Relaxed surfaces of Ru2MnSi (Fm-3m)

Miller indices refer to the conventional cell with roughly a = 5.9 Å. A slab's termination, or an adsorbate's site, needn't be the most stable one. Unless it was free, the lattice is the bulk crystal's, which may come from another functional.

A (110) slab with C added as an adsorbate (1 C, 8 Mn, 16 Ru and 8 Si atoms), relaxed in RPBE with the first 16 atoms held:
33
Lattice="7.28 0 0 2.4267 6.8641 0 0 0 20.7246" pbc="T T F"
Mn 0 0 5.834
Mn 4.853 3.432 5.834
Si 2.427 1.716 6.008
Si 7.28 5.148 6.008
Ru 4.84 0.84 6.064
Ru 7.293 2.592 6.064
Ru 2.414 4.272 6.064
Ru 4.866 6.024 6.064
Mn 3.64 0 8.046
Mn 1.213 3.432 8.046
Ru 1.212 0.852 8.092
Si 6.067 1.716 8.054
Ru 3.641 2.58 8.092
Ru 6.065 4.284 8.092
Si 3.64 5.148 8.054
Ru 8.494 6.012 8.092
Ru 4.833 0.876 10.148
Si 2.427 1.716 10.127
Ru 7.3 2.556 10.148
Mn 4.889 3.454 10.143
Ru 2.437 4.263 10.144
Ru 4.844 6.034 10.144
Mn 9.671 6.843 10.143
Si 7.28 5.148 10.185
Ru 1.216 0.864 12.223
Si 6.067 1.716 12.205
Ru 3.637 2.569 12.223
Ru 6.044 4.266 12.16
Si 3.64 5.148 12.194
Ru 8.515 6.031 12.159
Mn 8.481 3.451 12.533
Mn 6.078 6.846 12.535
C 2.426 1.716 13.391

A (110) slab (8 Mn, 16 Ru and 8 Si atoms), relaxed in RPBE with the first 16 atoms held:
32
Lattice="7.28 0 0 2.4267 6.8641 0 0 0 20.7246" pbc="T T F"
Mn 0 0 5.834
Mn 4.853 3.432 5.834
Si 2.427 1.716 6.008
Si 7.28 5.148 6.008
Ru 4.84 0.84 6.064
Ru 7.293 2.592 6.064
Ru 2.414 4.272 6.064
Ru 4.866 6.024 6.064
Mn 3.64 0 8.046
Mn 1.213 3.432 8.046
Ru 1.212 0.852 8.092
Si 6.067 1.716 8.054
Ru 3.641 2.58 8.092
Ru 6.065 4.284 8.092
Si 3.64 5.148 8.054
Ru 8.494 6.012 8.092
Ru 4.852 0.852 10.134
Ru 7.281 2.58 10.134
Ru 2.425 4.285 10.134
Ru 4.855 6.011 10.134
Mn 0 0 10.179
Si 2.427 1.716 10.169
Mn 4.854 3.432 10.179
Si 7.28 5.148 10.174
Ru 1.202 0.84 12.161
Si 6.067 1.716 12.219
Ru 3.652 2.592 12.16
Ru 6.054 4.271 12.161
Si 3.64 5.148 12.218
Ru 8.506 6.026 12.161
Mn 3.639 0.001 12.393
Mn 1.214 3.432 12.393
